Relaxed structures: Pmmn Cu3Al(100) on R-3m Sb(0001)

3 cells of Cu3Al(100) on 4 of Sb(0001), with [001] along [1-210]; the film is strained by −1.9% and −3.8% in the plane and +1.5% along its normal. The learned potential PET-MAD placed the film on the substrate, for up to three pairs of terminations. DFT then relaxed up to 6 Å on each side of the interface, with the rest of the substrate held and the rest of the film rigid, and the same atoms of each slab alone.

The interface (18 Al, 54 Cu and 32 Sb atoms), relaxed in r2SCAN+rVV10:
104
Lattice="4.3296 0 0 0 14.9984 0 0 0 40.32" pbc="T T F"
Sb 0.001 0.005 7.29
Sb 2.166 3.755 7.29
Sb 0.001 7.504 7.29
Sb 2.166 11.254 7.29
Sb 2.168 1.255 8.792
Sb 0.003 5.004 8.792
Sb 2.168 8.754 8.792
Sb 0.003 12.503 8.792
Sb 0.005 2.503 11.111
Sb 2.17 6.253 11.111
Sb 0.005 10.002 11.111
Sb 2.17 13.752 11.111
Sb 0 0 12.601
Sb 2.165 3.75 12.601
Sb 0 7.499 12.601
Sb 2.165 11.249 12.601
Sb 2.165 1.25 14.863
Sb 0 5 14.863
Sb 2.165 8.749 14.863
Sb 0 12.499 14.863
Sb 4.315 2.511 16.415
Sb 2.173 6.269 16.391
Sb 4.329 10.024 16.425
Sb 2.169 13.764 16.423
Sb 2.109 3.771 18.433
Sb 0.048 7.463 18.434
Sb 0.067 14.996 18.546
Sb 2.129 11.194 18.569
Sb 2.253 1.368 20.087
Sb 4.238 5.009 20.053
Sb 2.238 8.633 20.079
Sb 4.287 12.499 20.173
Cu 3.591 1.247 22.412
Cu 1.425 2.496 22.411
Cu 3.606 3.724 22.384
Cu 3.597 6.255 22.38
Cu 1.44 7.485 22.4
Cu 3.596 8.754 22.404
Cu 3.572 11.235 22.44
Cu 1.429 12.499 22.43
Cu 3.556 13.747 22.43
Al 1.468 4.997 22.479
Al 1.394 10.012 22.493
Al 1.399 14.97 22.492
Al 4.305 2.491 24.541
Cu 2.152 3.741 24.547
Al 4.308 7.496 24.516
Cu 2.138 1.24 24.57
Cu 4.301 4.995 24.551
Cu 2.153 6.247 24.565
Cu 2.142 8.75 24.567
Cu 4.282 9.995 24.59
Cu 2.135 11.248 24.564
Al 4.298 12.496 24.585
Cu 2.135 13.741 24.587
Cu 4.278 14.99 24.564
Al 1.422 0 26.687
Cu 3.587 1.254 26.675
Cu 1.44 2.497 26.681
Cu 3.59 3.743 26.669
Al 1.427 4.992 26.676
Cu 3.592 6.247 26.67
Cu 1.436 7.493 26.68
Cu 3.587 8.73 26.677
Al 1.428 9.991 26.687
Cu 3.582 11.247 26.69
Cu 1.436 12.491 26.697
Cu 3.586 13.743 26.691
Cu 2.142 1.244 28.803
Al 4.296 2.496 28.802
Cu 2.141 3.747 28.804
Cu 4.3 4.994 28.807
Cu 2.142 6.243 28.803
Al 4.296 7.495 28.802
Cu 2.141 8.746 28.804
Cu 4.3 9.994 28.807
Cu 2.142 11.243 28.803
Al 4.296 12.495 28.802
Cu 2.141 13.746 28.804
Cu 4.3 14.993 28.807
Cu 3.585 1.254 30.907
Cu 1.416 2.494 30.903
Cu 3.585 3.735 30.907
Al 1.425 4.995 30.912
Cu 3.585 6.254 30.907
Cu 1.416 7.493 30.903
Cu 3.585 8.735 30.907
Al 1.425 9.995 30.912
Cu 3.585 11.253 30.907
Cu 1.416 12.493 30.903
Cu 3.585 13.734 30.907
Al 1.425 14.994 30.912
Cu 2.136 1.242 33.022
Cu 2.135 3.746 33.022
Cu 4.301 4.993 33.017
Cu 2.136 6.241 33.022
Cu 2.135 8.746 33.022
Cu 4.301 9.992 33.017
Cu 2.136 11.241 33.022
Cu 2.135 13.745 33.022
Cu 4.301 14.992 33.017
Al 4.304 2.495 33.128
Al 4.304 7.494 33.128
Al 4.304 12.493 33.128

The strained slab of Pmmn Cu3Al(100) alone (18 Al and 54 Cu atoms), relaxed in r2SCAN+rVV10:
72
Lattice="4.3296 0 0 0 14.9984 0 0 0 24" pbc="T T F"
Al 1.41 4.994 6.583
Al 1.41 9.994 6.583
Al 1.41 14.993 6.583
Cu 3.583 1.243 6.7
Cu 1.419 2.495 6.706
Cu 3.583 3.746 6.7
Cu 3.584 6.243 6.7
Cu 1.419 7.494 6.705
Cu 3.583 8.745 6.7
Cu 3.583 11.242 6.7
Cu 1.419 12.493 6.705
Cu 3.583 13.745 6.7
Cu 2.149 1.232 8.81
Al 4.307 2.495 8.809
Cu 2.149 3.76 8.81
Cu 4.316 4.995 8.838
Cu 2.149 6.231 8.81
Al 4.307 7.495 8.809
Cu 2.149 8.759 8.81
Cu 4.317 9.995 8.838
Cu 2.149 11.23 8.81
Al 4.307 12.494 8.809
Cu 2.149 13.759 8.81
Cu 4.317 14.994 8.838
Cu 3.592 1.252 10.934
Cu 1.442 2.496 10.927
Cu 3.592 3.74 10.934
Cu 3.592 6.251 10.934
Cu 1.442 7.495 10.927
Cu 3.592 8.739 10.934
Cu 3.592 11.251 10.934
Cu 1.442 12.495 10.927
Cu 3.592 13.739 10.934
Al 1.433 4.995 10.953
Al 1.433 9.995 10.953
Al 1.433 14.994 10.953
Cu 2.148 1.245 13.053
Al 4.302 2.497 13.051
Cu 2.147 3.748 13.054
Cu 4.306 4.995 13.056
Cu 2.148 6.245 13.053
Al 4.302 7.497 13.051
Cu 2.147 8.748 13.054
Cu 4.306 9.995 13.056
Cu 2.148 11.244 13.053
Al 4.302 12.496 13.051
Cu 2.147 13.747 13.054
Cu 4.306 14.994 13.056
Cu 3.591 1.256 15.157
Cu 1.422 2.495 15.152
Cu 3.591 3.736 15.157
Al 1.432 4.996 15.162
Cu 3.591 6.255 15.157
Cu 1.422 7.494 15.152
Cu 3.591 8.736 15.157
Al 1.432 9.996 15.162
Cu 3.591 11.254 15.157
Cu 1.422 12.494 15.152
Cu 3.591 13.735 15.157
Al 1.432 14.995 15.162
Cu 2.143 1.243 17.272
Cu 2.141 3.747 17.272
Cu 4.308 4.994 17.267
Cu 2.143 6.242 17.272
Cu 2.141 8.747 17.272
Cu 4.308 9.993 17.267
Cu 2.143 11.242 17.272
Cu 2.141 13.746 17.272
Cu 4.308 14.993 17.267
Al 4.31 2.496 17.378
Al 4.31 7.495 17.378
Al 4.31 12.495 17.378
